Relaxed structures from a DFT study of these cases:
- an O vacancy with added 2 H near the interface of amorphous Al2O3 on amorphous SiO2
- an O vacancy near the interface of amorphous Al2O3 on amorphous SiO2

They can include metastable forms and reference structures, such as a clean host or a free molecule. Learned potentials proposed many of the starting structures, and made any amorphous part.

A periodic cell (Al52H2O147Si35, charge +4), relaxed in r2SCAN:
236
Lattice="11 0 0 0 11 0 0 0 24.3453" pbc="T T T"
Al 5.481 0.936 0.099
Al 2.608 2.815 0.13
Si 7.153 7.348 0.144
Al 2.338 8.186 0.072
O 2.86 6.291 0.234
O 4.127 8.639 0.342
O 1.163 1.852 0.412
Si 8.976 5.068 0.411
O 4.171 2.064 0.539
Al 6.102 4.812 0.581
Al 0.738 0.156 0.848
Al 10.678 2.774 0.848
O 2.252 10.132 0.897
O 8.203 8.26 0.984
Al 9.957 7.641 1.093
O 7.747 4.279 1.214
O 6.146 6.564 1.236
O 9.79 1.38 1.339
Al 3.891 10.016 1.526
O 5.261 0.074 1.708
O 9.652 5.943 1.662
O 1.619 7.809 1.717
O 2.703 3.655 1.782
O 5.526 4.013 2.039
Al 2.47 6.224 1.991
Al 4.244 2.884 2.192
O 0.03 3.573 2.397
Al 8.543 1.144 2.465
O 9.949 8.512 2.617
O 0.578 10.677 2.609
Al 8.171 9.012 2.693
O 7.642 10.678 2.709
Al 1.641 9.234 2.801
Al 7.176 3.95 2.975
Al 5.656 6.659 2.977
O 7.158 2.115 3.088
Al 10.388 5.099 3.079
Al 5.956 0.704 3.239
Al 1.603 3.573 3.233
O 1.375 5.499 3.243
O 3.842 6.453 3.155
O 3.371 9.659 3.222
O 6.832 8.021 3.432
O 4.484 1.864 3.623
O 8.862 4.142 3.795
Al 0.35 0.771 3.924
O 1.663 1.876 3.903
O 6.431 5.362 3.946
O 9.517 1.15 4.084
O 10.006 6.343 4.28
O 1.069 8.511 4.339
O 2.861 3.888 4.443
Al 10.335 8.058 4.353
Al 2.881 5.649 4.71
O 8.846 9.126 4.705
O 5.613 10.663 4.665
Al 3.93 9.997 4.924
Al 3.225 2.183 4.989
Al 9.355 2.662 5.175
Al 7.322 8.132 5.187
O 10.911 3.436 5.322
Al 8.982 5.318 5.366
O 0.171 10.81 5.447
O 2.976 0.381 5.607
Al 9.316 10.884 5.56
O 4.308 5.498 5.699
Al 6.071 5.854 5.681
O 7.83 6.55 5.835
O 5.728 7.662 5.82
O 3.356 8.623 5.892
Al 1.627 8.172 6.019
O 8.309 3.747 6.109
O 1.866 6.427 6.148
Al 6.236 0.092 6.296
O 10.659 8.049 6.385
Al 1.538 0.051 6.592
O 9.458 1.393 6.579
O 6.36 1.742 6.582
O 7.865 10.325 6.558
O 3.547 2.83 6.757
O 10.11 5.522 6.757
H 10.605 8.922 6.798
Al 10.988 4.057 6.932
O 6.079 4.666 7.028
Al 7.015 3.2 7.124
O 5.254 9.968 7.122
Al 4.317 4.498 7.188
Al 4.602 8.074 7.207
O 1.474 9.509 7.492
O 1.156 1.443 7.618
O 1.57 4.245 7.625
Al 9.909 6.889 7.806
Al 1.917 5.943 7.975
Al 2.386 2.739 8.139
O 3.736 6.226 8.081
Al 10.403 1.468 8.16
O 8.735 8.184 8.249
Al 8.29 9.868 8.226
O 10.097 3.252 8.322
O 9.88 10.681 8.437
O 5.993 7.869 8.516
O 0.459 6.803 8.674
O 3.796 8.88 8.758
O 7.267 3.328 8.922
O 8.669 5.81 8.93
Al 5.374 9.735 8.859
O 4.323 3.938 8.992
Al 7.485 7.163 9.054
Al 2.21 9.405 9.142
Al 8.838 4.102 9.227
H 10.299 10.371 9.254
O 7.045 10.229 9.359
O 4.897 0.316 9.677
Al 3.969 5.624 9.844
O 2.011 2.75 9.87
Al 5.82 3.698 9.936
O 2.129 5.491 9.88
O 2.202 10.905 10.041
O 10.747 1.337 10.128
Al 6.516 0.617 10.499
O 8.159 1.184 10.501
O 5.806 5.385 10.461
Al 0.68 6.812 10.488
O 1.853 8.181 10.481
O 7.465 7.489 10.812
Al 1.523 1.368 10.856
O 10.198 7.708 10.932
O 9.305 3.537 10.951
Si 9.483 1.782 11.066
Al 1.788 4.109 11.086
O 4.136 6.978 11.095
Al 3.896 10.921 11.093
O 5.941 2.549 11.274
Al 5.895 6.825 11.543
Si 3.01 8.04 11.684
O 3.367 4.117 11.806
Si 8.868 7.444 11.771
O 0.872 5.568 11.944
O 3.741 9.399 11.86
O 5.722 10.953 11.926
O 2.936 1.021 12.09
O 0.943 2.674 12.151
O 8.923 5.882 12.171
Si 8.995 4.355 12.47
O 9.763 1.479 12.611
Si 6.259 2.946 12.883
O 7.561 3.865 12.884
O 2.241 7.481 12.972
O 6.068 7.448 13.111
O 8.533 8.335 13.059
Si 10.831 2.466 13.386
Si 3.53 3.932 13.414
Si 1.471 6.124 13.441
Si 5.908 0.127 13.541
O 10.129 3.918 13.498
O 5.147 3.894 13.57
O 6.605 1.592 13.68
Si 3.066 0.994 13.75
O 2.581 5.097 14.037
Si 7.134 8.336 13.951
O 3.018 2.563 14.123
O 6.729 9.905 14.127
O 4.43 0.26 14.163
O 1.855 0.155 14.376
O 0.303 6.428 14.477
O 0.099 1.895 14.835
O 7.333 7.734 15.409
Si 0.872 0.652 15.585
Si 10.836 6.505 16.057
O 10.93 10.47 16.08
O 9.62 5.469 16.335
O 10.313 8.001 16.371
O 1.732 1.208 16.799
O 1.106 6.128 16.963
Si 6.898 7.825 16.976
O 5.394 7.27 17.155
Si 10.607 9.346 17.223
O 7.026 9.401 17.43
O 1.651 3.642 17.59
O 8.127 1.132 17.664
Si 8.794 5.466 17.752
O 7.753 6.697 17.75
O 8.175 3.954 17.94
O 3.184 8.263 17.858
Si 1.855 5.179 18.037
O 3.412 5.622 18.003
Si 1.835 2.138 18.112
O 9.4 9.881 18.131
Si 4.192 7.038 18.185
Si 7.942 10.55 18.18
O 0.75 9.03 18.294
Si 8.01 2.482 18.628
O 3.289 1.941 18.797
O 9.819 5.932 18.913
Si 2.209 8.968 18.926
O 0.745 1.638 19.234
O 2.676 10.459 19.232
O 6.557 2.277 19.347
O 1.223 5.285 19.537
O 7.326 10.754 19.678
O 4.635 7.116 19.769
Si 3.356 0.746 19.894
O 9.102 2.402 19.85
Si 6.35 0.93 20.24
Si 10.78 5.675 20.178
O 4.85 0.389 20.258
O 2.296 8.081 20.29
Si 0.834 1.269 20.831
Si 3.616 7.455 20.986
O 9.95 4.621 21.071
O 2.429 1.177 21.18
Si 9.643 3.075 21.226
O 0.053 6.833 21.242
O 0.114 10.91 21.331
O 0.055 2.407 21.672
O 6.601 1.267 21.792
O 3.342 6.178 21.948
O 4.256 8.589 21.97
O 9.872 8.858 22.202
O 8.551 2.862 22.418
Si 0.016 7.751 22.539
Si 10.166 10.397 22.551
O 8.811 0.253 22.699
Si 7.801 1.489 22.825
O 1.486 8.3 22.955
O 2.558 4.007 23.279
Si 3.459 5.329 23.304
Si 4.991 9.061 23.284
O 6.382 8.231 23.434
O 5.064 10.633 23.427
O 4.996 4.943 23.656
O 7.949 6.045 23.881
O 10.51 7.062 23.939
O 10.817 10.341 24.035
O 10.053 4.054 24.221
O 7.07 1.596 24.286

A periodic cell (Al52H2O147Si35, charge +2), relaxed in r2SCAN:
236
Lattice="11 0 0 0 11 0 0 0 24.3453" pbc="T T T"
Al 2.399 8.377 0.017
Al 5.365 1.003 0.116
Al 2.522 2.915 0.126
O 2.887 6.341 0.173
Si 7.141 7.417 0.213
O 4.202 8.697 0.344
O 1.073 1.957 0.359
Si 8.926 5.159 0.393
O 4.095 2.17 0.507
Al 6.029 4.817 0.563
O 2.372 10.276 0.58
Al 0.88 0.217 0.719
Al 10.547 2.819 0.819
O 7.681 4.352 1.137
O 9.476 1.545 1.158
O 6.092 6.547 1.162
Al 9.866 7.763 1.187
O 8.107 8.312 1.216
O 9.567 6.042 1.64
Al 3.835 10.018 1.569
O 5.144 0.189 1.728
O 1.876 7.976 1.678
O 2.66 3.727 1.76
Al 2.407 6.297 1.907
O 5.466 4.124 2.074
Al 4.196 2.964 2.164
O 10.948 3.56 2.382
Al 8.521 1.271 2.526
O 0.628 10.87 2.478
O 10.527 8.538 2.559
Al 7.432 9.102 2.779
Al 1.269 9.197 2.82
O 7.507 10.844 2.755
Al 5.468 6.775 2.887
Al 7.157 4.111 2.976
Al 10.348 5.156 2.982
O 1.233 5.547 2.997
O 5.836 8.46 2.973
O 7.109 2.275 3.101
O 3.724 6.431 3.15
Al 5.948 0.864 3.23
Al 1.541 3.684 3.188
O 3.078 9.872 3.152
O 4.436 1.996 3.62
O 8.786 4.364 3.703
Al 0.33 0.879 3.881
O 9.61 1.359 3.94
O 1.669 1.998 3.901
O 6.4 5.624 3.937
O 8.413 8.43 4.064
O 10.16 6.293 4.309
Al 10.206 8.02 4.28
O 2.795 4.06 4.439
O 0.97 8.59 4.482
Al 3.881 10.305 4.637
Al 3.047 5.757 4.711
O 5.567 10.849 4.677
Al 3.184 2.34 4.972
Al 9.403 2.426 5.334
Al 9.131 5.222 5.323
O 10.878 3.359 5.368
O 0.255 10.911 5.438
O 3.026 0.542 5.596
O 3.578 8.838 5.606
Al 6.225 5.962 5.749
Al 7.877 8.252 5.744
O 4.402 5.729 5.814
Al 1.891 8.359 5.907
O 8.023 6.433 6.032
O 8.386 3.682 6.078
O 1.992 6.617 6.053
O 7.973 10.065 6.11
Al 6.501 0.059 6.211
O 6.113 7.754 6.159
O 9.829 8.368 6.193
Al 9.696 10.463 6.39
Al 1.61 0.161 6.547
O 9.5 1.279 6.687
O 6.536 1.682 6.665
O 3.549 2.973 6.703
O 10.315 5.514 6.714
Al 4.743 8.56 6.874
Al 10.982 3.953 6.975
Al 7.11 3.192 7.142
O 6.105 4.633 7.056
Al 4.334 4.58 7.248
O 1.693 9.516 7.329
O 5.642 10.013 7.293
Al 9.789 6.971 7.539
O 1.284 1.459 7.681
O 1.542 4.25 7.664
Al 1.824 5.967 7.712
O 10.122 10.523 8.149
Al 10.517 1.352 8.247
Al 2.503 2.818 8.212
O 3.49 5.902 8.331
O 10.153 3.141 8.351
O 0.447 6.958 8.442
O 4.012 8.754 8.53
O 8.697 5.75 8.708
O 8.854 8.175 8.656
O 7.393 3.299 8.969
O 4.261 3.684 9.009
Al 2.428 9.377 8.974
Al 5.697 9.62 9.014
Al 8.961 9.811 9.245
Al 8.996 4.105 9.261
Al 7.751 7.04 9.402
O 7.327 10.459 9.438
O 6.241 7.952 9.675
O 4.995 0.084 9.762
Al 5.86 3.692 9.813
O 1.95 2.718 9.922
O 2.387 10.808 10.004
O 10.81 1.058 10.121
Al 3.701 5.304 10.098
O 1.732 5.413 10.229
Al 0.72 6.823 10.161
O 1.865 8.198 10.289
O 5.647 5.322 10.416
Al 6.538 0.652 10.57
Al 1.587 1.232 10.781
O 9.745 4.24 10.84
Si 9.76 0.167 11.076
O 5.927 2.419 11.097
O 3.97 6.844 11.138
O 7.899 6.756 11.127
O 8.272 1.09 11.219
Al 5.818 6.982 11.219
Al 3.959 10.777 11.159
Al 1.526 3.916 11.29
O 10.476 7.386 11.453
Si 2.885 7.947 11.618
O 3.316 4.14 11.701
O 3.625 9.279 11.951
O 5.732 10.92 11.997
O 3.079 0.979 12.09
H 8.254 1.52 12.096
H 0.124 7.718 12.128
O 0.931 2.311 12.155
O 7.55 4.002 12.219
Si 9.152 4.225 12.34
Si 8.989 7.013 12.28
O 10.319 0.392 12.595
Si 6.367 3.015 12.616
O 0.855 4.861 12.647
O 1.838 7.328 12.691
O 6.07 7.773 12.765
O 9.275 5.663 13.084
Si 10.784 1.85 13.232
O 9.606 2.939 13.178
O 8.604 8.252 13.205
Si 3.657 4.046 13.305
O 5.269 3.898 13.372
Si 6.047 0.269 13.549
O 6.853 1.712 13.467
Si 1.567 5.935 13.592
Si 3.202 1.126 13.732
Si 7.068 8.435 13.843
O 3.053 2.715 14.015
O 3.033 5.353 14.039
O 6.898 10.048 14.119
O 4.635 0.573 14.248
O 2.096 0.211 14.445
O 0.583 6.439 14.734
O 0.066 1.661 14.788
O 7.024 7.732 15.272
Si 1.011 0.613 15.599
O 0.212 10.347 16.134
Si 10.931 6.528 16.217
O 9.755 5.434 16.422
O 10.288 7.997 16.433
O 1.766 1.35 16.78
Si 6.846 7.849 16.886
O 1.133 6.282 17.241
O 5.37 7.296 17.217
Si 10.653 9.333 17.275
O 7.072 9.427 17.306
O 8.128 1.19 17.604
O 1.699 3.757 17.634
O 7.776 6.728 17.574
Si 8.815 5.511 17.763
O 3.181 8.33 17.9
O 8.167 4.012 17.951
Si 1.842 2.237 18.116
O 9.421 9.986 18.059
Si 7.94 10.6 18.096
Si 1.854 5.244 18.237
O 3.408 5.695 18.249
Si 4.196 7.121 18.283
O 0.693 8.965 18.429
Si 7.984 2.522 18.602
O 3.28 1.996 18.817
O 9.756 6.058 18.966
Si 2.188 8.995 18.983
O 0.719 1.738 19.191
O 6.497 2.289 19.234
O 2.594 10.517 19.225
O 7.264 10.773 19.566
O 1.112 5.229 19.682
O 4.714 7.277 19.824
Si 3.308 0.785 19.901
O 9.033 2.43 19.855
O 4.808 0.401 20.221
Si 6.308 0.958 20.164
Si 10.672 5.731 20.266
O 2.329 8.112 20.333
Si 0.778 1.395 20.798
Si 3.663 7.524 21.045
O 9.723 4.703 21.064
O 2.365 1.228 21.166
Si 9.568 3.135 21.23
O 10.957 0.092 21.257
O 0.001 6.839 21.355
O 0.057 2.598 21.594
O 6.604 1.351 21.674
O 3.383 6.191 21.898
O 4.295 8.633 22.035
O 9.905 8.961 22.123
O 8.549 2.852 22.449
Si 10.095 10.505 22.517
Si 0.017 7.868 22.584
O 8.668 0.231 22.708
Si 7.712 1.518 22.822
O 1.523 8.361 22.9
O 2.504 4.066 23.229
Si 3.444 5.36 23.277
Si 5.057 9.149 23.327
O 5.118 10.722 23.365
O 6.474 8.367 23.48
O 4.973 4.908 23.594
O 8.015 6.223 23.861
O 10.826 10.514 23.943
O 10.506 7.327 24.025
O 6.9 1.727 24.204
O 10.04 4.186 24.201

A periodic cell (Al52H2O147Si35, charge +2), relaxed in r2SCAN:
236
Lattice="11 0 0 0 11 0 0 0 24.3453" pbc="T T T"
Al 2.41 8.366 0.011
Al 5.373 0.992 0.107
Al 2.518 2.899 0.118
O 2.896 6.336 0.176
Si 7.142 7.402 0.222
O 4.212 8.688 0.346
O 1.069 1.942 0.359
Si 8.928 5.144 0.398
O 4.088 2.143 0.495
Al 6.031 4.802 0.56
O 2.383 10.274 0.565
Al 0.886 0.201 0.709
Al 10.543 2.8 0.829
O 7.683 4.335 1.138
O 9.473 1.526 1.177
O 6.09 6.534 1.171
Al 9.871 7.746 1.188
O 8.11 8.297 1.226
O 9.561 6.03 1.648
Al 3.835 10.016 1.559
O 5.153 0.18 1.729
O 1.892 7.978 1.677
O 2.662 3.696 1.761
Al 2.411 6.298 1.91
O 5.469 4.085 2.058
Al 4.197 2.933 2.15
O 10.944 3.534 2.396
Al 8.524 1.252 2.547
O 0.637 10.85 2.471
O 10.538 8.508 2.566
Al 7.447 9.075 2.796
Al 1.272 9.178 2.826
O 7.509 10.822 2.786
Al 5.461 6.763 2.896
Al 7.157 4.092 2.973
Al 10.341 5.135 2.983
O 1.222 5.535 2.963
O 5.848 8.444 3.001
O 7.11 2.254 3.124
O 3.085 9.876 3.148
Al 5.95 0.847 3.228
Al 1.544 3.685 3.18
O 3.715 6.427 3.172
O 4.43 1.981 3.622
O 8.779 4.357 3.699
Al 0.339 0.858 3.869
O 1.655 2 3.92
O 6.376 5.582 3.921
O 9.621 1.337 3.956
O 8.435 8.394 4.072
O 10.191 6.246 4.339
Al 10.224 7.971 4.285
O 2.782 4.066 4.448
O 0.981 8.555 4.485
Al 3.874 10.303 4.638
Al 3.047 5.758 4.75
O 5.567 10.875 4.718
Al 3.173 2.341 4.97
Al 9.154 5.158 5.342
Al 9.431 2.382 5.363
O 10.846 3.394 5.39
O 0.273 10.89 5.423
O 3.03 0.537 5.597
O 3.57 8.822 5.586
Al 6.241 5.899 5.728
O 4.41 5.739 5.843
Al 7.903 8.184 5.752
Al 1.88 8.342 5.929
O 8.332 3.586 6.049
O 8.012 6.361 5.998
O 2.006 6.608 6.119
O 6.128 7.705 6.123
O 7.998 10.018 6.122
O 9.846 8.329 6.205
Al 6.508 10.965 6.232
Al 9.737 10.414 6.389
Al 1.614 0.162 6.547
O 9.528 1.233 6.708
O 3.563 2.953 6.691
O 10.281 5.495 6.771
Al 4.731 8.455 6.82
O 6.675 1.463 7.049
Al 0.017 3.964 7.002
O 6.096 4.527 7.002
Al 7.126 3.118 7.199
Al 4.338 4.558 7.262
O 1.696 9.524 7.32
O 5.656 9.897 7.314
Al 9.828 6.976 7.603
O 1.302 1.474 7.673
O 1.581 4.258 7.672
Al 1.849 5.981 7.825
O 10.246 10.495 8.132
Al 2.537 2.819 8.228
Al 10.552 1.354 8.258
O 10.151 3.142 8.347
H 7.341 0.49 8.37
O 3.546 5.888 8.356
O 0.47 7.002 8.47
O 3.933 8.684 8.484
O 8.798 8.25 8.626
O 8.712 5.809 8.755
O 7.409 3.346 9.003
O 4.275 3.634 8.993
Al 2.366 9.37 8.986
Al 5.476 9.486 9.002
Al 9.082 9.848 9.242
O 7.548 10.94 9.189
Al 9.02 4.145 9.279
Al 7.791 7.102 9.484
O 6.277 8.068 9.735
Al 5.856 3.724 9.824
O 5.087 10.998 9.781
O 1.933 2.731 9.92
O 2.438 10.844 9.972
O 10.802 1.046 10.136
Al 3.698 5.354 10.142
O 1.728 5.466 10.195
Al 0.656 6.89 10.254
O 1.866 8.235 10.312
O 5.612 5.343 10.415
Al 6.545 0.734 10.614
Al 1.604 1.249 10.8
O 9.766 4.19 10.85
Si 9.751 0.184 11.124
O 5.926 2.441 11.104
O 3.991 6.899 11.135
O 7.76 6.73 11.19
O 10.27 7.344 11.171
Al 3.979 10.784 11.176
O 8.255 1.064 11.334
Al 1.5 3.957 11.265
Al 5.849 6.987 11.296
Si 2.879 7.972 11.644
O 3.299 4.169 11.689
O 3.63 9.307 11.963
O 5.749 10.953 12.009
O 3.093 0.996 12.082
H 8.214 1.431 12.243
O 0.936 2.327 12.158
O 7.566 4.007 12.227
Si 9.05 7.055 12.186
Si 9.174 4.257 12.354
O 10.336 0.411 12.623
Si 6.374 3.049 12.636
O 0.841 4.885 12.623
O 1.883 7.324 12.708
O 6.019 7.821 12.828
O 9.286 5.708 13.047
O 8.592 8.278 13.133
O 9.623 2.975 13.213
Si 10.796 1.883 13.251
Si 3.637 4.065 13.3
O 5.256 3.932 13.354
O 6.84 1.739 13.493
Si 6.054 0.279 13.577
Si 1.544 5.964 13.577
Si 3.204 1.132 13.734
Si 7.102 8.447 13.842
O 3.063 2.719 14.006
O 2.999 5.345 14.049
O 6.925 10.071 14.13
O 4.632 0.569 14.253
O 2.094 0.218 14.436
O 0.572 6.427 14.744
O 0.083 1.68 14.805
O 7.09 7.758 15.284
Si 1.02 0.615 15.603
O 0.216 10.353 16.139
Si 10.923 6.528 16.216
O 9.743 5.439 16.434
O 10.286 7.999 16.446
O 1.789 1.338 16.785
Si 6.861 7.858 16.889
O 5.376 7.306 17.198
O 1.12 6.28 17.251
Si 10.655 9.336 17.277
O 7.071 9.435 17.327
O 8.125 1.197 17.614
O 1.702 3.75 17.637
O 7.773 6.737 17.603
Si 8.811 5.516 17.776
O 3.183 8.326 17.895
O 8.159 4.018 17.964
Si 1.851 2.23 18.12
O 9.428 9.997 18.064
Si 7.945 10.605 18.108
Si 1.855 5.241 18.231
O 3.411 5.693 18.231
Si 4.202 7.118 18.265
O 0.697 8.972 18.435
Si 7.981 2.527 18.61
O 3.285 1.995 18.83
O 9.756 6.049 18.982
Si 2.194 8.991 18.981
O 0.725 1.726 19.193
O 6.497 2.294 19.249
O 2.608 10.511 19.226
O 7.277 10.781 19.584
O 1.124 5.223 19.683
O 4.718 7.266 19.812
Si 3.315 0.779 19.907
O 9.035 2.432 19.862
O 4.814 0.398 20.234
Si 6.312 0.96 20.175
Si 10.685 5.723 20.27
O 2.337 8.108 20.332
Si 0.781 1.378 20.798
Si 3.671 7.511 21.034
O 9.747 4.695 21.083
O 2.367 1.212 21.173
Si 9.576 3.128 21.238
O 10.96 0.072 21.257
O 0.014 6.834 21.357
O 0.06 2.575 21.602
O 6.601 1.358 21.688
O 3.386 6.183 21.896
O 4.305 8.613 22.035
O 9.899 8.946 22.133
O 8.558 2.848 22.46
Si 10.094 10.492 22.515
Si 0.018 7.857 22.587
O 8.67 0.225 22.706
Si 7.718 1.515 22.827
O 1.522 8.357 22.905
O 2.504 4.061 23.233
Si 3.448 5.353 23.275
Si 5.067 9.133 23.324
O 5.13 10.705 23.364
O 6.482 8.352 23.486
O 4.976 4.899 23.593
O 8.014 6.208 23.869
O 10.82 10.502 23.946
O 10.511 7.308 24.028
O 6.908 1.717 24.214
O 10.045 4.171 24.215

A periodic cell (Al52H2O147Si35, charge +2), relaxed in r2SCAN:
236
Lattice="11 0 0 0 11 0 0 0 24.3453" pbc="T T T"
Al 2.41 8.338 0.021
Al 5.359 0.985 0.105
Al 2.518 2.896 0.125
O 2.895 6.317 0.18
Si 7.142 7.391 0.227
O 1.077 1.93 0.375
Si 8.935 5.134 0.405
O 4.213 8.668 0.352
O 4.085 2.144 0.51
Al 6.043 4.79 0.565
O 2.384 10.249 0.577
Al 0.894 0.185 0.719
Al 10.549 2.792 0.823
O 9.465 1.526 1.145
O 7.693 4.323 1.155
O 6.091 6.521 1.176
Al 9.872 7.731 1.198
O 8.111 8.28 1.234
Al 3.837 9.992 1.567
O 5.143 0.169 1.723
O 9.561 6.013 1.665
O 1.885 7.948 1.686
O 2.659 3.714 1.766
Al 2.41 6.266 1.917
O 5.476 4.084 2.068
Al 4.193 2.945 2.16
O 10.948 3.531 2.391
Al 8.524 1.234 2.514
O 0.646 10.832 2.482
O 10.534 8.502 2.573
Al 7.439 9.066 2.794
Al 1.277 9.156 2.834
O 7.505 10.812 2.761
Al 5.461 6.745 2.899
Al 7.159 4.079 2.982
Al 10.347 5.122 3.001
O 1.223 5.527 3.005
O 5.843 8.428 3.005
O 7.118 2.24 3.124
Al 5.943 0.844 3.209
Al 1.541 3.669 3.194
O 3.716 6.405 3.172
O 3.088 9.847 3.158
O 4.432 1.986 3.623
O 8.795 4.293 3.737
Al 0.345 0.838 3.879
O 9.636 1.336 3.909
O 1.658 1.984 3.924
O 6.395 5.58 3.933
O 8.423 8.406 4.084
O 10.146 6.254 4.33
Al 10.212 7.98 4.292
O 2.784 4.051 4.454
O 0.976 8.542 4.498
Al 3.876 10.276 4.649
Al 3.027 5.749 4.75
O 5.561 10.868 4.68
Al 3.176 2.332 4.979
Al 9.397 2.452 5.256
O 10.86 3.395 5.384
Al 9.125 5.189 5.357
O 0.278 10.869 5.441
O 3.037 0.526 5.601
O 3.551 8.809 5.613
Al 6.218 5.912 5.744
O 4.394 5.727 5.836
Al 7.873 8.198 5.761
O 7.994 6.386 6.016
Al 1.864 8.33 5.953
O 8.345 3.622 6.082
O 1.986 6.593 6.128
O 7.966 10.021 6.124
Al 6.49 0.002 6.193
O 6.106 7.716 6.162
O 9.844 8.361 6.211
Al 9.706 10.401 6.364
Al 1.629 0.148 6.556
O 9.494 1.243 6.583
O 3.537 2.951 6.71
O 10.279 5.516 6.757
Al 4.718 8.487 6.865
O 6.672 1.495 7.004
Al 10.996 3.982 6.992
O 6.083 4.541 7.007
Al 7.119 3.139 7.208
Al 4.326 4.561 7.269
O 5.576 9.98 7.25
O 1.702 9.524 7.367
Al 9.831 6.973 7.622
O 1.26 1.467 7.664
O 1.547 4.254 7.701
Al 1.839 5.976 7.839
Al 10.476 1.406 8.075
O 10.131 10.574 8.165
Al 2.518 2.825 8.251
O 10.117 3.13 8.345
H 7.306 0.302 8.37
O 3.535 5.902 8.353
O 0.47 7.003 8.477
O 4.017 8.726 8.54
O 8.824 8.206 8.622
O 8.716 5.774 8.764
O 7.378 3.356 9.01
O 4.253 3.651 9.005
Al 2.458 9.379 9.014
Al 5.626 9.607 8.978
O 7.366 10.612 9.085
Al 8.994 4.119 9.327
Al 9.005 9.797 9.276
Al 7.778 7.071 9.47
O 6.303 8.086 9.716
H 0.192 10.995 9.733
O 5.093 0.084 9.801
Al 5.836 3.738 9.85
O 1.916 2.722 9.947
O 2.462 10.854 10.001
Al 3.699 5.374 10.149
O 10.949 0.828 10.177
O 1.731 5.476 10.2
Al 0.669 6.91 10.262
O 1.888 8.249 10.315
O 5.615 5.377 10.392
Al 6.555 0.817 10.653
O 8.254 1.209 10.946
Al 1.73 1.267 10.909
O 9.807 4.173 10.869
O 5.891 2.488 11.145
O 3.998 6.914 11.147
Si 9.495 0.212 11.2
O 7.769 6.745 11.185
O 10.277 7.388 11.155
Al 4.053 10.783 11.218
Al 1.489 3.97 11.278
Al 5.858 7.026 11.281
O 3.301 4.173 11.693
Si 2.889 7.986 11.661
O 3.632 9.321 11.995
O 5.798 10.964 12.03
O 3.149 1.008 12.114
O 0.892 2.285 12.178
O 7.594 4.043 12.22
Si 9.057 7.093 12.172
Si 9.196 4.288 12.375
O 0.856 4.89 12.636
O 10.131 0.48 12.654
Si 6.426 3.062 12.656
O 1.88 7.331 12.709
O 6.03 7.859 12.814
O 9.313 5.756 13.032
O 8.599 8.313 13.12
Si 10.718 1.895 13.281
O 9.676 3.1 13.325
Si 3.676 4.082 13.301
O 5.292 3.968 13.352
O 6.849 1.77 13.533
Si 6.106 0.312 13.601
Si 1.562 5.968 13.586
Si 3.247 1.146 13.776
Si 7.112 8.471 13.84
O 3.102 2.735 14.016
O 3.025 5.36 14.045
O 6.951 10.086 14.158
O 4.665 0.559 14.275
O 2.123 0.231 14.45
O 0.058 1.625 14.814
O 0.595 6.426 14.758
O 7.095 7.753 15.271
Si 1.025 0.595 15.608
O 0.261 10.308 16.144
Si 10.932 6.514 16.224
O 9.758 5.417 16.437
O 10.282 7.979 16.459
O 1.773 1.336 16.794
Si 6.869 7.845 16.877
O 5.382 7.3 17.196
O 1.126 6.272 17.264
Si 10.667 9.315 17.284
O 7.087 9.418 17.325
O 8.128 1.185 17.616
O 7.777 6.716 17.587
O 1.707 3.742 17.654
Si 8.816 5.499 17.771
O 3.191 8.322 17.906
O 8.161 4.002 17.965
Si 1.846 2.221 18.131
O 9.443 9.997 18.059
Si 7.954 10.592 18.105
Si 1.863 5.235 18.242
O 3.418 5.688 18.24
Si 4.212 7.112 18.266
O 0.696 8.942 18.452
Si 7.983 2.513 18.613
O 3.283 1.977 18.835
O 9.752 6.031 18.985
Si 2.194 8.973 18.993
O 0.724 1.72 19.21
O 2.596 10.496 19.245
O 6.499 2.278 19.254
O 7.282 10.764 19.581
O 1.129 5.221 19.695
O 4.731 7.257 19.814
Si 3.314 0.764 19.915
O 9.034 2.42 19.868
O 4.815 0.38 20.233
Si 6.315 0.941 20.174
Si 10.684 5.713 20.272
O 2.344 8.087 20.341
Si 0.782 1.363 20.811
Si 3.683 7.495 21.035
O 9.756 4.681 21.09
O 2.371 1.205 21.184
Si 9.573 3.115 21.244
O 10.97 0.052 21.272
O 0.001 6.83 21.358
O 0.05 2.552 21.621
O 6.603 1.331 21.69
O 3.401 6.166 21.9
O 4.309 8.596 22.041
O 9.89 8.936 22.156
O 8.545 2.845 22.463
Si 10.097 10.483 22.53
Si 0.01 7.841 22.597
O 8.678 0.224 22.719
Si 7.715 1.507 22.831
O 1.514 8.336 22.92
O 2.504 4.049 23.234
Si 3.453 5.338 23.278
Si 5.064 9.121 23.33
O 5.116 10.693 23.368
O 6.485 8.347 23.496
O 4.978 4.88 23.604
O 8.009 6.189 23.878
O 10.5 7.281 24.036
O 10.822 10.489 23.962
O 6.896 1.71 24.215
O 10.053 4.168 24.214
